Relaxed structures from a DFT study of the asymmetric 48.6° grain boundary (2 -5 0)/(-14 -1 8) (Σ87) in fluorite CoSi2

They can include metastable forms and reference structures, such as a clean host or a free molecule. Learned potentials proposed many of the starting structures, and made any amorphous part.

A form of the boundary (195 Co and 390 Si atoms), relaxed in r2SCAN:
585
Lattice="15.9466 0 0.0128 7.9733 14.3125 0.0077 -0.8274 0.442 32.5405" pbc="T T T"
Co 0 0 0
Co 10.656 0.027 0.114
Si 3.972 4.237 0.248
Si 14.595 4.171 0.206
Si 17.244 4.194 0.183
Si 6.656 4.232 0.286
Si 9.321 4.223 0.282
Si 11.962 4.2 0.281
Co 5.342 8.376 0.493
Co 10.631 8.384 0.512
Co 15.922 8.375 0.484
Si 17.311 12.516 0.686
Si 9.319 12.587 0.744
Si 11.953 12.575 0.716
Si 14.586 12.556 0.658
Si 19.964 12.597 0.823
Co 2.608 2.446 0.894
Si 22.603 12.61 0.851
Co 8.006 2.508 1.048
Co 13.273 2.451 1.025
Si 11.942 6.634 1.232
Si 3.979 6.677 1.234
Si 14.596 6.655 1.222
Si 17.266 6.669 1.237
Si 6.686 6.682 1.261
Si 9.306 6.654 1.291
Co 18.618 10.809 1.436
Co 13.281 10.839 1.463
Si 3.943 0.711 1.595
Si 6.679 0.709 1.566
Co 7.993 10.869 1.552
Si 1.318 0.726 1.728
Si 14.62 0.733 1.75
Si 9.338 0.794 1.813
Si 11.94 0.766 1.869
Co 15.913 4.92 1.927
Co 5.341 4.997 2.03
Co 10.631 4.905 2.055
Si 11.971 9.104 2.214
Si 14.606 9.105 2.22
Si 17.265 9.115 2.194
Si 19.954 9.106 2.22
Si 6.678 9.101 2.252
Si 9.309 9.113 2.255
Co 15.973 13.293 2.325
Si 3.988 3.229 2.537
Co 10.649 13.304 2.509
Si 17.226 3.184 2.623
Co 21.254 13.365 2.613
Si 14.616 3.19 2.728
Si 6.669 3.267 2.726
Si 9.284 3.21 2.839
Si 11.969 3.183 2.798
Co 13.253 7.357 2.958
Co 18.611 7.416 2.999
Co 7.977 7.363 3.062
Si 14.67 11.555 3.123
Si 17.284 11.561 3.14
Co 5.326 1.487 3.216
Si 19.949 11.543 3.171
Si 12.043 11.617 3.217
Si 6.658 11.603 3.29
Si 9.281 11.63 3.272
Co 15.921 1.452 3.52
Si 17.219 5.694 3.639
Co 10.618 1.503 3.709
Si 14.597 5.624 3.677
Si 4.039 5.746 3.738
Si 9.305 5.617 3.791
Si 11.973 5.613 3.788
Si 6.605 5.695 3.847
Si 14.54 14.06 3.846
Co 21.277 9.812 3.963
Co 10.693 9.89 3.955
Co 15.953 9.852 3.972
Si 17.241 13.987 4.106
Si 12.038 14.073 4.122
Co 2.669 4.011 4.234
Si 9.375 14.125 4.195
Si 22.528 14.11 4.341
Si 19.953 14.099 4.374
Co 13.336 3.871 4.528
Co 7.914 3.896 4.618
Si 14.605 8.089 4.626
Si 11.96 8.084 4.705
Si 17.286 8.146 4.671
Si 9.344 8.174 4.698
Si 3.979 2.268 4.789
Si 6.654 8.1 4.843
Si 19.928 8.114 4.792
Co 18.615 12.293 4.865
Si 1.419 2.268 5.042
Co 13.552 12.387 5.017
Si 6.505 2.096 5.086
Co 7.9 12.451 5.118
Si 9.04 1.922 5.297
Si 14.708 2.187 5.317
Si 11.991 2.204 5.417
Co 15.895 6.364 5.42
Co 10.665 6.319 5.588
Si 19.913 10.539 5.606
Si 12.131 10.592 5.551
Si 9.322 10.686 5.607
Co 5.196 6.351 5.731
Si 17.316 10.536 5.663
Si 6.594 10.594 5.682
Co 15.589 14.381 5.718
Si 14.73 10.531 5.774
Co 2.952 0.696 5.914
Si 3.931 4.512 6.079
Si 17.435 4.804 6.08
Si 6.504 4.49 6.178
Si 14.739 4.545 6.213
Si 12.04 4.562 6.309
Si 9.141 4.809 6.343
Si 17.093 12.925 6.39
Co 13.228 0.558 6.471
Co 13.362 8.708 6.475
Co 8.05 9.037 6.452
Si 12.077 13.138 6.526
Si 9.456 13.32 6.477
Co 18.615 8.891 6.582
Si 19.84 12.924 6.653
Co 4.88 2.501 6.823
Si 22.391 12.93 6.876
Co 16.346 2.991 7
Si 9.199 7.21 6.979
Si 17.159 7.259 6.959
Si 14.518 6.879 7.116
Co 10.726 11.477 7.142
Si 14.577 12.809 7.065
Si 6.952 1.203 7.409
Si 2.622 2.662 7.431
Si 12.002 6.926 7.375
Co 21.106 11.122 7.441
Si 15.418 1.014 7.469
Si 9.476 2.766 7.493
Co 18.976 6.053 7.55
Co 16.228 11.181 7.673
Co 11.734 2.679 7.82
Si 11.869 9.704 7.802
Si 5.103 6.993 7.882
Co 1.613 0.737 8.018
Si 6.437 9.203 7.961
Si 14.887 9.32 7.971
Co 5.409 4.762 8.087
Co 13.431 5.079 8.129
Si 9.007 10.516 8.213
Si 3.992 0.687 8.341
Si 18.682 10.432 8.335
Si 11.933 0.494 8.474
Si 18.084 12.77 8.46
Si 13.737 2.352 8.706
Si 15.507 4.238 8.721
Co 17.023 8.802 8.715
Si 10.286 13.007 8.704
Si 7.565 4.416 8.832
Co 8.637 8.421 8.769
Co 12.585 12.739 8.777
Si 5.729 2.64 8.896
Co 22.1 14.42 8.964
Co 7.981 2.168 9.13
Co 17.726 4.127 9.106
Si 19.186 7.959 9.074
Si 9.324 6.278 9.199
Si 17.334 6.318 9.158
Si 10.852 8.3 9.353
Si 6.605 12.2 9.39
Si 20.802 10.326 9.534
Si 14.823 12.34 9.467
Co 11.535 6.173 9.556
Si 13.023 10.59 9.601
Si 10.264 1.971 9.725
Si 8.327 14.22 9.729
Co 5.433 8.176 9.753
Si 16.421 14.371 9.783
Si 2.222 1.961 9.9
Si 11.886 3.929 9.87
Si 3.953 4.049 9.916
Co 15.202 10.146 9.974
Co 8.827 11.953 10.04
Si 5.789 5.883 10.136
Si 13.704 5.958 10.218
Co 18.62 14.004 10.172
Co 4.426 1.759 10.448
Co 14.161 3.713 10.421
Si 15.571 7.942 10.43
Si 7.53 7.792 10.567
Si 9.285 9.773 10.626
Si 17.337 9.89 10.684
Si 11.117 11.848 10.721
Co 7.972 5.553 10.775
Si 19.109 11.853 10.791
Si 12.879 13.844 10.824
Si 20.866 13.794 10.804
Si 14.588 1.44 10.932
Co 17.79 7.628 10.888
Si 6.654 1.481 11.017
Si 16.407 3.438 11.052
Co 11.569 9.639 11.098
Si 8.424 3.357 11.152
Si 10.248 5.387 11.349
Si 18.185 5.365 11.301
Co 21.306 11.585 11.276
Co 15.1 13.572 11.389
Co 0.848 1.206 11.533
Si 4.061 7.415 11.522
Si 11.986 7.389 11.488
Co 10.648 3.147 11.643
Si 5.812 9.349 11.742
Si 13.795 9.397 11.696
Co 4.43 5.175 11.851
Si 7.563 11.298 11.88
Si 15.555 11.367 11.897
Co 14.234 7.151 12.007
Si 9.304 13.288 11.983
Si 17.314 13.338 12.025
Si 11.106 0.946 12.112
Si 3.092 0.967 12.148
Si 12.869 2.96 12.224
Si 4.884 2.961 12.337
Si 14.633 4.896 12.405
Co 8.009 9.077 12.354
Co 17.797 11.118 12.439
Si 6.64 4.894 12.508
Co 11.538 13.07 12.55
Co 13.315 0.733 12.675
Si 8.457 6.829 12.69
Si 16.452 6.897 12.655
Si 18.218 8.853 12.838
Co 7.104 2.678 12.893
Si 10.246 8.869 12.869
Co 16.847 4.644 12.96
Si 11.993 10.85 13.033
Si 20.003 10.848 13.044
Si 13.759 12.825 13.135
Co 10.682 6.639 13.221
Si 21.749 12.827 13.157
Si 7.563 0.468 13.32
Si 15.518 0.468 13.308
Si 1.341 2.432 13.436
Si 9.338 2.451 13.44
Co 4.468 8.623 13.419
Si 3.119 4.418 13.614
Si 11.108 4.393 13.578
Co 14.213 10.602 13.585
Co 8.016 12.568 13.724
Si 4.904 6.384 13.784
Si 12.902 6.398 13.774
Co 9.792 0.244 13.877
Co 3.552 2.198 14.033
Si 6.667 8.355 14.049
Si 14.664 8.369 13.952
Co 13.327 4.161 14.137
Si 8.46 10.354 14.195
Si 16.438 10.355 14.156
Si 10.23 12.318 14.308
Si 18.223 12.345 14.337
Co 7.111 6.131 14.396
Si 19.983 14.303 14.445
Co 16.877 8.121 14.538
Si 11.99 14.287 14.457
Si 5.771 1.938 14.616
Si 13.762 1.949 14.585
Si 15.54 3.915 14.73
Si 7.567 3.915 14.784
Co 10.678 10.103 14.756
Si 17.312 5.883 14.891
Co 20.436 12.09 14.899
Si 9.343 5.9 14.963
Co 14.212 14.036 15.04
Si 11.115 7.87 15.129
Si 19.089 7.872 15.144
Co 15.973 1.702 15.18
Co 9.79 3.681 15.326
Si 12.893 9.848 15.313
Si 20.872 9.861 15.318
Co 3.574 5.643 15.503
Si 6.699 11.825 15.472
Si 14.661 11.826 15.477
Si 8.455 13.798 15.621
Si 16.435 13.804 15.608
Co 13.339 7.619 15.674
Si 2.237 1.44 15.761
Si 10.236 1.466 15.769
Si 4.016 3.424 15.922
Si 12.006 3.425 15.891
Co 7.131 9.611 15.927
Si 13.769 5.391 16.049
Co 16.887 11.591 16.036
Si 5.785 5.393 16.118
Co 10.666 13.544 16.201
Co 12.453 1.214 16.34
Si 7.568 7.378 16.282
Si 15.551 7.379 16.259
Si 17.334 9.365 16.423
Co 6.231 3.167 16.505
Si 9.35 9.366 16.492
Co 15.988 5.146 16.614
Si 19.103 11.333 16.619
Si 11.113 11.332 16.65
Si 12.883 13.292 16.773
Si 20.881 13.317 16.781
Si 6.684 0.953 16.933
Si 14.664 0.959 16.92
Co 9.78 7.139 16.867
Co 19.544 9.114 17.038
Si 8.458 2.931 17.064
Si 16.419 2.932 17.07
Si 2.247 4.896 17.223
Si 10.226 4.91 17.228
Co 13.329 11.077 17.215
Si 4.029 6.885 17.397
Si 12.003 6.887 17.413
Co 7.146 13.056 17.362
Co 8.907 0.722 17.501
Co 2.683 2.667 17.642
Si 13.776 8.857 17.578
Si 5.807 8.875 17.65
Co 12.441 4.655 17.785
Si 7.579 10.842 17.811
Si 15.552 10.843 17.757
Si 17.348 12.819 17.925
Co 6.242 6.636 18.003
Si 9.357 12.809 17.956
Si 3.136 0.454 18.096
Si 11.128 0.47 18.085
Co 16.007 8.626 18.146
Si 4.896 2.412 18.204
Si 12.889 2.439 18.233
Si 14.659 4.403 18.347
Si 6.681 4.402 18.385
Co 9.792 10.596 18.404
Si 16.452 6.402 18.492
Co 19.567 12.559 18.508
Si 8.455 6.389 18.589
Co 13.327 14.513 18.664
Co 15.103 2.19 18.817
Si 10.216 8.36 18.767
Si 18.215 8.373 18.758
Si 20 10.339 18.927
Co 8.906 4.156 18.956
Si 12.01 10.364 18.963
Co 18.651 6.135 19.122
Si 13.781 12.306 19.101
Si 21.778 12.326 19.105
Si 7.6 14.29 19.233
Si 15.556 14.289 19.221
Co 12.437 8.118 19.321
Si 1.37 1.93 19.384
Si 9.36 1.932 19.406
Si 3.116 3.91 19.497
Si 11.126 3.908 19.508
Co 6.272 10.113 19.581
Co 16.015 12.079 19.648
Si 4.901 5.905 19.704
Si 12.873 5.888 19.672
Si 6.667 7.861 19.886
Si 14.661 7.928 19.851
Co 9.803 14.025 19.866
Co 11.581 1.688 19.991
Si 16.479 9.863 20.033
Co 5.322 3.639 20.102
Si 8.486 9.862 20.137
Co 15.109 5.68 20.187
Si 18.235 11.796 20.204
Si 10.25 11.798 20.317
Si 12.013 13.811 20.429
Si 20.027 13.791 20.393
Si 5.804 1.419 20.517
Co 8.884 7.606 20.535
Si 13.815 1.469 20.558
Si 7.564 3.391 20.644
Si 15.556 3.46 20.661
Co 18.689 9.583 20.69
Si 9.324 5.36 20.846
Si 17.307 5.409 20.799
Co 12.471 11.61 20.898
Si 19.057 7.343 21.019
Co 22.271 13.551 21.008
Si 11.133 7.368 21.053
Co 8.019 1.185 21.153
Si 4.934 9.393 21.24
Si 12.871 9.37 21.192
Co 1.813 3.173 21.265
Co 11.55 5.118 21.443
Si 14.694 11.4 21.389
Si 6.712 11.32 21.489
Si 16.465 13.277 21.524
Si 8.53 13.317 21.609
Si 10.24 0.913 21.717
Si 2.253 0.964 21.737
Co 5.329 7.13 21.653
Si 4.01 2.904 21.75
Si 12.002 2.91 21.82
Co 15.147 9.205 21.766
Si 5.782 4.868 21.857
Si 13.834 4.984 21.915
Si 15.589 6.966 21.974
Si 7.548 6.816 22.111
Co 8.958 11.044 22.12
Co 18.693 12.999 22.093
Si 9.415 8.799 22.323
Co 4.499 0.754 22.369
Si 17.33 8.874 22.405
Co 14.292 2.805 22.501
Co 7.917 4.612 22.567
Si 19.166 10.708 22.626
Si 20.897 12.796 22.641
Si 11.233 10.828 22.671
Si 6.698 0.387 22.758
Si 14.792 0.537 22.812
Co 17.686 6.581 22.788
Si 12.854 12.787 22.816
Si 10.096 4.167 22.94
Si 2.317 4.432 23.007
Co 11.584 8.585 22.985
Si 8.296 2.417 23.075
Si 16.513 2.558 23.151
Si 12.267 6.457 23.188
Si 13.795 8.479 23.342
Si 5.785 8.44 23.384
Co 5.393 10.63 23.435
Co 15.138 12.59 23.412
Si 3.933 6.799 23.467
Co 1.019 0.337 23.577
Si 17.389 12.118 23.645
Si 15.553 10.341 23.71
Si 12.832 1.751 23.837
Co 10.534 2.019 23.764
Co 6.096 5.955 23.826
Co 14.482 6.336 23.772
Si 7.611 10.52 23.82
Si 9.382 12.405 23.835
Si 5.035 1.987 24.081
Si 11.186 14.263 24.068
Si 4.437 4.325 24.206
Si 19.126 14.07 24.2
Si 14.112 4.241 24.328
Co 9.687 9.679 24.412
Co 17.71 9.995 24.454
Co 21.506 14.021 24.523
Si 8.232 5.438 24.57
Si 16.682 5.554 24.58
Si 11.25 5.054 24.739
Si 18.016 7.765 24.659
Co 11.385 12.079 24.722
Co 6.891 3.576 24.869
Co 4.143 8.705 24.991
Si 13.643 11.992 25.049
Co 2.013 3.636 25.1
Si 20.497 12.095 25.11
Si 16.167 13.554 25.132
Si 7.701 13.744 25.072
Si 11.116 7.831 25.166
Co 12.392 3.281 25.399
Si 8.6 7.878 25.425
Si 8.542 1.948 25.476
Co 6.773 11.766 25.541
Si 5.959 7.499 25.582
Si 13.92 7.547 25.562
Si 0.728 1.827 25.665
Co 18.238 12.256 25.718
Si 3.279 1.834 25.888
Si 11.041 1.619 26.015
Co 4.504 5.867 25.959
Si 13.663 1.438 26.064
Co 15.069 5.72 26.089
Co 9.756 6.049 26.066
Co 9.891 14.199 26.07
Si 6.025 1.832 26.151
Si 13.978 9.949 26.199
Si 11.079 10.195 26.232
Si 8.38 10.212 26.328
Si 16.614 10.267 26.363
Si 5.684 9.953 26.461
Si 19.187 10.245 26.462
Co 20.166 14.061 26.627
Co 7.529 0.376 26.823
Si 8.388 4.226 26.767
Co 17.923 8.406 26.81
Si 13.796 4.072 26.935
Si 3.206 4.219 26.935
Si 5.803 4.221 26.878
Si 16.525 4.163 26.859
Si 10.987 4.166 26.99
Co 12.453 8.439 26.953
Co 7.224 8.393 27.121
Si 11.127 12.553 27.124
Si 8.411 12.57 27.224
Si 14.078 12.835 27.244
Co 15.219 2.306 27.423
Co 9.566 2.37 27.524
Si 21.699 12.49 27.499
Si 16.614 12.662 27.455
Co 4.504 2.465 27.676
Si 3.19 6.643 27.749
Si 16.465 6.657 27.699
Si 13.775 6.583 27.843
Si 11.159 6.673 27.836
Si 19.14 12.489 27.752
Si 5.833 6.611 27.87
Si 8.514 6.668 27.915
Co 15.205 10.861 27.923
Co 9.783 10.886 28.013
Si 0.591 0.647 28.2
Si 3.165 0.658 28.167
Si 13.743 0.632 28.346
Co 20.45 10.746 28.307
Si 11.081 0.684 28.419
Si 5.878 0.771 28.435
Co 1.842 4.946 28.578
Co 7.166 4.906 28.569
Co 12.426 4.868 28.586
Si 8.579 0.697 28.695
Si 16.514 9.062 28.695
Si 19.08 9.011 28.803
Si 11.146 9.145 28.753
Si 13.814 9.14 28.75
Co 12.5 13.255 28.832
Si 5.899 9.063 28.902
Si 8.521 9.133 28.864
Co 7.198 13.306 29.021
Si 11.076 3.14 29.324
Si 13.838 3.127 29.27
Si 16.461 3.154 29.251
Co 17.793 13.27 29.325
Si 3.17 3.215 29.37
Si 5.835 3.197 29.401
Si 8.449 3.203 29.419
Co 4.507 7.342 29.542
Co 15.142 7.394 29.479
Co 9.866 7.4 29.583
Si 13.834 11.548 29.703
Si 11.15 11.574 29.743
Si 16.45 11.49 29.815
Si 8.503 11.567 29.813
Co 1.865 1.392 29.929
Si 5.893 11.573 29.918
Co 12.47 1.453 30.032
Si 19.13 11.529 30.004
Co 7.146 1.464 30.216
Si 5.854 5.642 30.347
Si 13.809 5.644 30.286
Si 3.165 5.652 30.321
Si 8.513 5.652 30.321
Si 11.148 5.653 30.327
Si 16.441 5.656 30.29
Co 17.778 9.761 30.512
Co 12.487 9.852 30.487
Co 7.206 9.837 30.614
Si 11.179 13.992 30.672
Si 13.781 13.963 30.728
Si 8.499 14.024 30.791
Si 21.801 14.032 30.814
Si 19.175 14.047 30.946
Co 15.126 3.888 30.989
Si 16.44 14.048 30.975
Co 4.501 3.949 31.105
Co 9.838 3.918 31.078
Si 13.813 8.103 31.25
Si 5.853 8.089 31.305
Si 8.523 8.103 31.319
Si 11.177 8.124 31.31
Si 16.433 8.075 31.28
Si 19.14 8.08 31.307
Co 15.113 12.25 31.493
Co 9.846 12.306 31.516
Co 20.511 12.312 31.647
Si 0.516 2.148 31.69
Si 3.155 2.16 31.718
Si 11.166 2.183 31.825
Si 13.8 2.17 31.797
Si 5.808 2.241 31.855
Si 8.533 2.202 31.883
Co 12.488 6.374 32.029
Co 17.776 6.381 32.048
Co 7.197 6.382 32.057
Si 13.798 10.535 32.259
Si 16.463 10.525 32.255
Si 19.147 10.52 32.293
Si 8.524 10.587 32.335
Si 11.157 10.557 32.26
Si 5.875 10.563 32.358
Co 12.462 14.73 32.427
